Relaxed crystal structures

Pd3Se (Cmcm), relaxed in r2SCAN+rVV10:
{"group": "Cmcm", "cell": {"a": 7.712, "b": 5.597, "c": 6.03}, "sites": [["Pd", "4a", 0, 0, 0], ["Pd", "8g", 0.1996, 0.3228, 0.25], ["Se", "4c", 0, 0.6648, 0.25]]}
